Relaxed structures: F-43m CdSe(111)A on P3121 Se(10-10)

8 cells of CdSe(111)A on 6 of Se(10-10), with [10-1] along [1-210]; the film is strained by +0.8% and −0.2% in the plane and −0.2% along its normal. The learned potential PET-MAD placed the film on the substrate, for up to three pairs of terminations. DFT then relaxed up to 6 Å on each side of the interface, with the rest of the substrate held and the rest of the film rigid, and the same atoms of each slab alone.

The interface (56 Cd and 164 Se atoms), relaxed in r2SCAN+rVV10:
220
Lattice="8.6239 0 0 0 15.0937 0 0 0 60.48" pbc="T T F"
Se 2.602 4.926 7.367
Se 6.913 4.926 7.367
Se 2.602 9.957 7.367
Se 6.913 9.957 7.367
Se 2.602 14.988 7.367
Se 6.913 14.988 7.367
Se 1.185 1.598 8.146
Se 5.496 1.598 8.146
Se 1.185 6.629 8.146
Se 5.496 6.629 8.146
Se 1.185 11.66 8.146
Se 5.496 11.66 8.146
Se 2.619 3.26 9.062
Se 6.931 3.26 9.062
Se 2.619 8.291 9.062
Se 6.931 8.291 9.062
Se 2.619 13.322 9.062
Se 6.931 13.322 9.062
Se 0.456 5.018 11.247
Se 4.768 5.018 11.247
Se 0.456 10.05 11.247
Se 4.768 10.05 11.247
Se 0.456 15.081 11.247
Se 4.768 15.081 11.247
Se 3.33 1.677 12.091
Se 7.642 1.677 12.091
Se 3.33 6.708 12.091
Se 7.642 6.708 12.091
Se 3.33 11.739 12.091
Se 7.642 11.739 12.091
Se 0.491 3.354 12.942
Se 4.803 3.354 12.942
Se 0.491 8.385 12.942
Se 4.803 8.385 12.942
Se 0.491 13.417 12.942
Se 4.803 13.417 12.942
Se 2.647 0 14.975
Se 6.959 0 14.975
Se 2.647 5.031 14.975
Se 6.959 5.031 14.975
Se 2.647 10.062 14.975
Se 6.959 10.062 14.975
Se 1.174 1.677 15.826
Se 5.486 1.677 15.826
Se 1.174 6.708 15.826
Se 5.486 6.708 15.826
Se 1.174 11.739 15.826
Se 5.486 11.739 15.826
Se 2.647 3.354 16.676
Se 6.959 3.354 16.676
Se 2.647 8.385 16.676
Se 6.959 8.385 16.676
Se 2.647 13.417 16.676
Se 6.959 13.417 16.676
Se 0.491 0 18.709
Se 4.803 0 18.709
Se 0.491 5.031 18.709
Se 4.803 5.031 18.709
Se 0.491 10.062 18.709
Se 4.803 10.062 18.709
Se 3.33 1.677 19.56
Se 7.642 1.677 19.56
Se 3.33 6.708 19.56
Se 7.642 6.708 19.56
Se 3.33 11.739 19.56
Se 7.642 11.739 19.56
Se 0.491 3.354 20.411
Se 4.803 3.354 20.411
Se 0.491 8.385 20.411
Se 4.803 8.385 20.411
Se 0.491 13.417 20.411
Se 4.803 13.417 20.411
Se 2.647 0 22.443
Se 6.959 0 22.443
Se 2.647 5.031 22.443
Se 6.959 5.031 22.443
Se 2.647 10.062 22.443
Se 6.959 10.062 22.443
Se 5.495 1.664 23.346
Se 1.163 6.713 23.263
Se 5.475 6.713 23.27
Se 1.212 11.767 23.289
Se 5.522 11.765 23.297
Se 1.184 1.663 23.353
Se 2.689 13.435 24.142
Se 2.649 3.354 24.155
Se 6.959 3.356 24.153
Se 2.603 8.392 24.159
Se 6.919 8.393 24.16
Se 6.988 13.442 24.151
Se 0.607 5.101 26.136
Se 4.896 5.117 26.143
Se 0.318 10.192 26.127
Se 4.621 10.186 26.163
Se 0.742 15.002 26.593
Se 4.988 15.001 26.648
Se 3.429 6.716 27.136
Se 7.742 6.718 27.087
Se 3.172 11.788 27.12
Se 7.43 11.753 27.06
Se 7.983 1.748 27.328
Se 3.659 1.754 27.424
Se 5.247 3.507 27.84
Se 0.504 8.502 27.826
Se 0.809 3.538 27.903
Se 4.81 8.506 27.871
Se 0.144 13.364 28.209
Se 4.592 13.323 28.295
Cd 3.708 1.38 30.583
Cd 7.814 1.364 30.57
Cd 8.088 8.836 30.703
Cd 3.494 8.862 30.675
Cd 5.598 4.782 30.8
Cd 1.494 12.34 30.783
Se 1.501 7.254 30.902
Se 3.869 11.397 30.947
Se 7.724 11.38 30.927
Se 5.758 14.932 30.851
Se 1.453 15.061 30.928
Se 3.208 3.876 30.996
Se 8.006 3.903 30.988
Se 5.787 7.466 30.969
Cd 1.464 7.456 33.549
Cd 5.744 15.014 33.509
Cd 3.512 3.692 33.606
Cd 7.85 3.705 33.605
Cd 3.636 11.268 33.598
Cd 7.911 11.268 33.571
Cd 1.426 15.033 33.611
Cd 5.77 7.468 33.651
Se 1.458 9.982 34.441
Se 1.372 2.425 34.495
Se 5.69 2.42 34.459
Se 3.606 6.206 34.483
Se 7.934 6.216 34.484
Se 5.774 9.981 34.479
Se 3.593 13.774 34.465
Se 7.889 13.767 34.465
Cd 1.432 2.426 37.114
Cd 5.744 2.426 37.114
Cd 3.588 6.2 37.114
Cd 7.9 6.2 37.114
Cd 1.432 9.973 37.114
Cd 5.744 9.973 37.114
Cd 3.588 13.747 37.114
Cd 7.9 13.747 37.114
Se 3.588 1.157 37.987
Se 7.9 1.157 37.987
Se 1.432 4.93 37.987
Se 5.744 4.93 37.987
Se 3.588 8.704 37.987
Se 7.9 8.704 37.987
Se 1.432 12.477 37.987
Se 5.744 12.477 37.987
Cd 3.588 1.169 40.636
Cd 7.9 1.169 40.636
Cd 1.432 4.942 40.636
Cd 5.744 4.942 40.636
Cd 3.588 8.715 40.636
Cd 7.9 8.715 40.636
Cd 1.432 12.489 40.636
Cd 5.744 12.489 40.636
Se 3.588 3.673 41.509
Se 7.9 3.673 41.509
Se 1.432 7.446 41.509
Se 5.744 7.446 41.509
Se 3.588 11.219 41.509
Se 7.9 11.219 41.509
Se 1.432 14.993 41.509
Se 5.744 14.993 41.509
Cd 3.588 3.684 44.158
Cd 7.9 3.684 44.158
Cd 1.432 7.457 44.158
Cd 5.744 7.457 44.158
Cd 3.588 11.231 44.158
Cd 7.9 11.231 44.158
Cd 1.432 15.004 44.158
Cd 5.744 15.004 44.158
Se 1.432 2.415 45.032
Se 5.744 2.415 45.032
Se 3.588 6.188 45.032
Se 7.9 6.188 45.032
Se 1.432 9.962 45.032
Se 5.744 9.962 45.032
Se 3.588 13.735 45.032
Se 7.9 13.735 45.032
Cd 1.432 2.426 47.681
Cd 5.744 2.426 47.681
Cd 3.588 6.2 47.681
Cd 7.9 6.2 47.681
Cd 1.432 9.973 47.681
Cd 5.744 9.973 47.681
Cd 3.588 13.747 47.681
Cd 7.9 13.747 47.681
Se 7.899 1.163 48.489
Se 1.426 4.923 48.487
Se 5.75 4.928 48.495
Se 3.587 8.71 48.489
Se 1.438 12.475 48.495
Se 5.738 12.47 48.487
Se 3.586 1.156 48.678
Se 7.898 8.703 48.678
Cd 7.883 1.335 51.107
Cd 1.286 4.733 51.101
Cd 5.952 4.864 51.116
Cd 3.571 8.882 51.107
Cd 5.598 12.28 51.101
Cd 1.64 12.411 51.116
Cd 3.606 1.136 51.385
Cd 7.918 8.683 51.385
Se 1.507 7.341 52.042
Se 5.819 14.888 52.042
Se 3.616 3.741 52.093
Se 5.649 7.401 52.113
Se 7.928 11.288 52.093
Se 1.337 14.948 52.113
Se 7.897 3.642 52.291
Se 3.585 11.189 52.291
Cd 3.592 6.159 53.082
Cd 7.904 13.705 53.082

The strained slab of F-43m CdSe(111)A alone (56 Cd and 56 Se atoms), relaxed in r2SCAN+rVV10:
112
Lattice="8.6239 0 0 0 15.0937 0 0 0 35.84" pbc="T T F"
Cd 3.776 1.316 6.817
Cd 7.756 1.312 6.816
Cd 5.757 4.79 6.815
Cd 3.444 8.859 6.817
Cd 8.088 8.863 6.817
Cd 1.445 12.337 6.815
Se 3.376 3.846 6.874
Se 8.139 3.845 6.872
Se 1.451 7.25 6.86
Se 5.765 7.491 6.896
Se 3.827 11.392 6.872
Se 7.688 11.393 6.874
Se 5.763 14.797 6.86
Se 1.453 15.038 6.896
Cd 3.587 3.713 9.514
Cd 7.941 3.714 9.511
Cd 1.454 7.44 9.502
Cd 3.629 11.261 9.511
Cd 7.899 11.26 9.514
Cd 5.766 14.987 9.502
Cd 5.766 7.476 9.567
Cd 1.454 15.023 9.567
Se 1.45 2.43 10.427
Se 5.764 2.426 10.389
Se 3.611 6.206 10.426
Se 7.918 6.206 10.426
Se 1.452 9.973 10.389
Se 5.762 9.977 10.427
Se 3.606 13.753 10.426
Se 7.923 13.753 10.426
Cd 1.452 2.415 13.057
Cd 5.764 2.415 13.057
Cd 3.608 6.189 13.057
Cd 7.92 6.189 13.057
Cd 1.452 9.962 13.057
Cd 5.764 9.962 13.057
Cd 3.608 13.735 13.057
Cd 7.92 13.735 13.057
Se 3.608 1.146 13.93
Se 7.92 1.146 13.93
Se 1.452 4.919 13.93
Se 5.764 4.919 13.93
Se 3.608 8.693 13.93
Se 7.92 8.693 13.93
Se 1.452 12.466 13.93
Se 5.764 12.466 13.93
Cd 3.608 1.157 16.579
Cd 7.92 1.157 16.579
Cd 1.452 4.931 16.579
Cd 5.764 4.931 16.579
Cd 3.608 8.704 16.579
Cd 7.92 8.704 16.579
Cd 1.452 12.478 16.579
Cd 5.764 12.478 16.579
Se 3.608 3.662 17.452
Se 7.92 3.662 17.452
Se 1.452 7.435 17.452
Se 5.764 7.435 17.452
Se 3.608 11.208 17.452
Se 7.92 11.208 17.452
Se 1.452 14.982 17.452
Se 5.764 14.982 17.452
Cd 3.608 3.673 20.101
Cd 7.92 3.673 20.101
Cd 1.452 7.446 20.101
Cd 5.764 7.446 20.101
Cd 3.608 11.22 20.101
Cd 7.92 11.22 20.101
Cd 1.452 14.993 20.101
Cd 5.764 14.993 20.101
Se 1.452 2.404 20.975
Se 5.764 2.404 20.975
Se 3.608 6.177 20.975
Se 7.92 6.177 20.975
Se 1.452 9.95 20.975
Se 5.764 9.95 20.975
Se 3.608 13.724 20.975
Se 7.92 13.724 20.975
Cd 1.452 2.415 23.624
Cd 5.764 2.415 23.624
Cd 3.608 6.189 23.624
Cd 7.92 6.189 23.624
Cd 1.452 9.962 23.624
Cd 5.764 9.962 23.624
Cd 3.608 13.735 23.624
Cd 7.92 13.735 23.624
Se 7.92 1.152 24.432
Se 1.446 4.912 24.43
Se 5.771 4.917 24.438
Se 3.607 8.699 24.432
Se 1.459 12.464 24.438
Se 5.758 12.459 24.43
Se 3.607 1.145 24.621
Se 7.919 8.692 24.621
Cd 7.903 1.324 27.05
Cd 1.306 4.722 27.044
Cd 3.591 8.87 27.05
Cd 5.618 12.269 27.044
Cd 5.972 4.853 27.059
Cd 1.66 12.4 27.059
Cd 3.626 1.125 27.328
Cd 7.938 8.672 27.328
Se 3.636 3.73 28.036
Se 1.527 7.33 27.985
Se 7.948 11.277 28.036
Se 5.839 14.877 27.985
Se 5.669 7.39 28.056
Se 1.358 14.937 28.056
Se 7.918 3.631 28.234
Se 3.606 11.178 28.234
Cd 3.612 6.147 29.025
Cd 7.924 13.694 29.025

The interface (56 Cd and 164 Se atoms), relaxed in r2SCAN+rVV10:
220
Lattice="8.6239 0 0 0 15.0937 0 0 0 60.48" pbc="T T F"
Se 2.602 4.926 7.254
Se 6.913 4.926 7.254
Se 2.602 9.957 7.254
Se 6.913 9.957 7.254
Se 2.602 14.988 7.254
Se 6.913 14.988 7.254
Se 1.185 1.598 8.034
Se 5.496 1.598 8.034
Se 1.185 6.629 8.034
Se 5.496 6.629 8.034
Se 1.185 11.66 8.034
Se 5.496 11.66 8.034
Se 2.619 3.26 8.949
Se 6.931 3.26 8.949
Se 2.619 8.291 8.949
Se 6.931 8.291 8.949
Se 2.619 13.322 8.949
Se 6.931 13.322 8.949
Se 0.456 5.018 11.134
Se 4.768 5.018 11.134
Se 0.456 10.05 11.134
Se 4.768 10.05 11.134
Se 0.456 15.081 11.134
Se 4.768 15.081 11.134
Se 3.33 1.677 11.979
Se 7.642 1.677 11.979
Se 3.33 6.708 11.979
Se 7.642 6.708 11.979
Se 3.33 11.739 11.979
Se 7.642 11.739 11.979
Se 0.491 3.354 12.829
Se 4.803 3.354 12.829
Se 0.491 8.385 12.829
Se 4.803 8.385 12.829
Se 0.491 13.417 12.829
Se 4.803 13.417 12.829
Se 2.647 0 14.862
Se 6.959 0 14.862
Se 2.647 5.031 14.862
Se 6.959 5.031 14.862
Se 2.647 10.062 14.862
Se 6.959 10.062 14.862
Se 1.174 1.677 15.713
Se 5.486 1.677 15.713
Se 1.174 6.708 15.713
Se 5.486 6.708 15.713
Se 1.174 11.739 15.713
Se 5.486 11.739 15.713
Se 2.647 3.354 16.564
Se 6.959 3.354 16.564
Se 2.647 8.385 16.564
Se 6.959 8.385 16.564
Se 2.647 13.417 16.564
Se 6.959 13.417 16.564
Se 0.491 0 18.596
Se 4.803 0 18.596
Se 0.491 5.031 18.596
Se 4.803 5.031 18.596
Se 0.491 10.062 18.596
Se 4.803 10.062 18.596
Se 3.33 1.677 19.447
Se 7.642 1.677 19.447
Se 3.33 6.708 19.447
Se 7.642 6.708 19.447
Se 3.33 11.739 19.447
Se 7.642 11.739 19.447
Se 0.491 3.354 20.298
Se 4.803 3.354 20.298
Se 0.491 8.385 20.298
Se 4.803 8.385 20.298
Se 0.491 13.417 20.298
Se 4.803 13.417 20.298
Se 2.647 0 22.331
Se 6.959 0 22.331
Se 2.647 5.031 22.331
Se 6.959 5.031 22.331
Se 2.647 10.062 22.331
Se 6.959 10.062 22.331
Se 1.183 1.701 23.09
Se 5.475 11.782 23.117
Se 5.504 1.688 23.2
Se 1.163 6.692 23.195
Se 1.156 11.711 23.172
Se 5.516 6.693 23.262
Se 2.566 3.373 24.041
Se 6.962 3.361 24.028
Se 2.594 8.39 24.048
Se 7.007 8.384 24.028
Se 2.54 13.438 24.057
Se 6.891 13.463 24.056
Se 4.814 10.265 25.57
Se 0.445 0.557 26.315
Se 4.072 0.126 26.355
Se 3.154 11.557 26.533
Se 4.873 4.787 26.881
Se 0.392 4.834 27.099
Se 3.454 6.619 27.08
Se 8.293 10.122 27.217
Se 7.226 1.399 27.308
Se 2.481 1.442 27.456
Se 4.97 8.518 27.526
Se 4.465 13.276 27.634
Se 7.61 6.566 27.808
Se 0.586 8.288 28.447
Se 7.886 12.115 28.447
Se 1.442 13.022 28.588
Se 0.777 3.59 29.046
Se 5.025 3.736 28.984
Se 3.772 9.704 29.077
Se 6.779 0.011 29.207
Cd 2.675 4.544 30.703
Cd 6.919 4.784 30.651
Cd 0.042 0.971 31.02
Cd 4.775 0.95 30.985
Cd 2.296 12.369 30.991
Cd 0.225 8.469 31.249
Cd 6.8 12.223 31.183
Cd 4.383 8.444 31.321
Se 2.425 2.029 31.756
Se 0.384 5.944 31.836
Se 4.559 13.491 31.823
Se 4.617 5.949 31.874
Se 6.647 9.715 31.931
Se 6.693 2.443 32.03
Se 2.264 9.915 32.045
Se 0.196 13.609 32.079
Cd 2.335 2.251 34.449
Cd 0.165 6.022 34.485
Cd 4.49 6.019 34.525
Cd 4.485 13.573 34.505
Cd 6.648 2.259 34.633
Cd 6.652 9.793 34.587
Cd 2.334 9.798 34.672
Cd 0.18 13.573 34.675
Se 0.179 3.52 35.43
Se 4.491 3.52 35.43
Se 2.335 7.293 35.43
Se 6.647 7.293 35.43
Se 0.179 11.067 35.43
Se 4.491 11.067 35.43
Se 2.335 14.84 35.43
Se 6.647 14.84 35.43
Cd 0.179 3.508 38.079
Cd 4.491 3.508 38.079
Cd 2.335 7.282 38.079
Cd 6.647 7.282 38.079
Cd 0.179 11.055 38.079
Cd 4.491 11.055 38.079
Cd 2.335 14.829 38.079
Cd 6.647 14.829 38.079
Se 0.179 1.004 38.953
Se 4.491 1.004 38.953
Se 2.335 4.778 38.953
Se 6.647 4.778 38.953
Se 0.179 8.551 38.953
Se 4.491 8.551 38.953
Se 2.335 12.324 38.953
Se 6.647 12.324 38.953
Cd 0.179 0.993 41.602
Cd 4.491 0.993 41.602
Cd 2.335 4.766 41.602
Cd 6.647 4.766 41.602
Cd 0.179 8.54 41.602
Cd 4.491 8.54 41.602
Cd 2.335 12.313 41.602
Cd 6.647 12.313 41.602
Se 2.335 2.262 42.475
Se 6.647 2.262 42.475
Se 0.179 6.035 42.475
Se 4.491 6.035 42.475
Se 2.335 9.809 42.475
Se 6.647 9.809 42.475
Se 0.179 13.582 42.475
Se 4.491 13.582 42.475
Cd 2.335 2.251 45.124
Cd 6.647 2.251 45.124
Cd 0.179 6.024 45.124
Cd 4.491 6.024 45.124
Cd 2.335 9.797 45.124
Cd 6.647 9.797 45.124
Cd 0.179 13.571 45.124
Cd 4.491 13.571 45.124
Se 0.179 3.52 45.997
Se 4.491 3.52 45.997
Se 2.335 7.293 45.997
Se 6.647 7.293 45.997
Se 0.179 11.067 45.997
Se 4.491 11.067 45.997
Se 2.335 14.84 45.997
Se 6.647 14.84 45.997
Cd 0.189 3.542 48.648
Cd 4.469 3.544 48.649
Cd 2.328 7.292 48.648
Cd 6.644 7.31 48.631
Cd 0.157 11.091 48.649
Cd 4.501 11.089 48.648
Cd 6.64 14.838 48.648
Cd 2.332 14.857 48.631
Se 0.165 1.033 49.528
Se 4.493 1.036 49.532
Se 2.327 4.805 49.49
Se 6.641 4.796 49.525
Se 0.181 8.583 49.532
Se 4.477 8.58 49.528
Se 2.329 12.342 49.525
Se 6.639 12.352 49.49
Cd 0.606 0.786 52.121
Cd 4.053 0.788 52.124
Cd 2.327 4.819 52.145
Cd 6.639 5.324 52.108
Cd 4.918 8.333 52.121
Cd 8.365 8.335 52.124
Cd 6.639 12.365 52.145
Cd 2.327 12.871 52.108
Se 2.328 2.366 53.197
Se 0.219 6.053 53.209
Se 4.435 6.054 53.209
Se 6.64 9.913 53.197
Se 0.123 13.601 53.209
Se 4.53 13.599 53.209

The strained slab of F-43m CdSe(111)A alone (56 Cd and 56 Se atoms), relaxed in r2SCAN+rVV10:
112
Lattice="8.6239 0 0 0 15.0937 0 0 0 38.4" pbc="T T F"
Se 6.458 0.234 7.126
Se 4.239 11.425 7.115
Cd 6.156 12.932 8.276
Cd 8.367 0.741 8.914
Cd 4.572 9.54 8.875
Cd 4.695 0.951 9.003
Cd 2.491 12.333 8.978
Se 2.265 2.031 9.746
Cd 2.595 4.555 9.747
Se 0.134 13.363 9.738
Cd 0.131 8.468 9.836
Cd 6.501 4.913 9.886
Se 4.411 6.371 9.921
Se 0.28 5.912 9.968
Se 6.817 10.073 9.992
Se 2.286 9.819 10.091
Se 6.641 2.399 10.165
Se 4.415 13.697 10.191
Cd 0.196 13.533 12.409
Cd 2.339 2.172 12.5
Cd 4.486 6.027 12.629
Cd 6.638 9.802 12.601
Cd 0.186 5.996 12.694
Cd 2.34 9.802 12.703
Cd 4.494 13.56 12.744
Cd 6.645 2.209 12.76
Se 0.18 3.501 13.503
Se 4.492 3.501 13.503
Se 2.336 7.274 13.503
Se 6.648 7.274 13.503
Se 0.18 11.048 13.503
Se 4.492 11.048 13.503
Se 2.336 14.821 13.503
Se 6.648 14.821 13.503
Cd 0.181 3.489 16.152
Cd 4.493 3.489 16.152
Cd 2.337 7.263 16.152
Cd 6.649 7.263 16.152
Cd 0.181 11.036 16.152
Cd 4.493 11.036 16.152
Cd 2.337 14.809 16.152
Cd 6.649 14.809 16.152
Se 0.18 0.985 17.025
Se 4.492 0.985 17.025
Se 2.336 4.759 17.025
Se 6.648 4.759 17.025
Se 0.18 8.532 17.025
Se 4.492 8.532 17.025
Se 2.336 12.305 17.025
Se 6.648 12.305 17.025
Cd 0.181 0.974 19.674
Cd 4.493 0.974 19.674
Cd 2.337 4.747 19.674
Cd 6.649 4.747 19.674
Cd 0.181 8.521 19.674
Cd 4.493 8.521 19.674
Cd 2.337 12.294 19.674
Cd 6.649 12.294 19.674
Se 2.336 2.243 20.547
Se 6.648 2.243 20.547
Se 0.18 6.016 20.547
Se 4.492 6.016 20.547
Se 2.336 9.79 20.547
Se 6.648 9.79 20.547
Se 0.18 13.563 20.547
Se 4.492 13.563 20.547
Cd 2.337 2.232 23.197
Cd 6.649 2.232 23.197
Cd 0.181 6.005 23.197
Cd 4.493 6.005 23.197
Cd 2.337 9.778 23.197
Cd 6.649 9.778 23.197
Cd 0.181 13.552 23.197
Cd 4.493 13.552 23.197
Se 0.18 3.501 24.07
Se 4.492 3.501 24.07
Se 2.336 7.274 24.07
Se 6.648 7.274 24.07
Se 0.18 11.048 24.07
Se 4.492 11.048 24.07
Se 2.336 14.821 24.07
Se 6.648 14.821 24.07
Cd 0.19 3.523 26.721
Cd 4.471 3.525 26.722
Cd 2.33 7.273 26.721
Cd 6.645 7.291 26.704
Cd 0.159 11.072 26.722
Cd 4.502 11.07 26.721
Cd 2.333 14.838 26.704
Cd 6.642 14.819 26.721
Se 0.167 1.014 27.6
Se 4.495 1.017 27.604
Se 2.329 4.786 27.562
Se 6.643 4.777 27.598
Se 0.183 8.564 27.604
Se 4.479 8.561 27.6
Se 2.331 12.323 27.598
Se 6.641 12.333 27.562
Cd 0.608 0.767 30.193
Cd 4.054 0.769 30.196
Cd 2.329 4.8 30.218
Cd 6.64 5.306 30.18
Cd 4.92 8.314 30.193
Cd 8.366 8.316 30.196
Cd 6.641 12.346 30.218
Cd 2.329 12.852 30.18
Se 2.33 2.347 31.27
Se 0.22 6.034 31.282
Se 4.436 6.035 31.282
Se 6.641 9.894 31.27
Se 0.124 13.582 31.282
Se 4.532 13.58 31.282
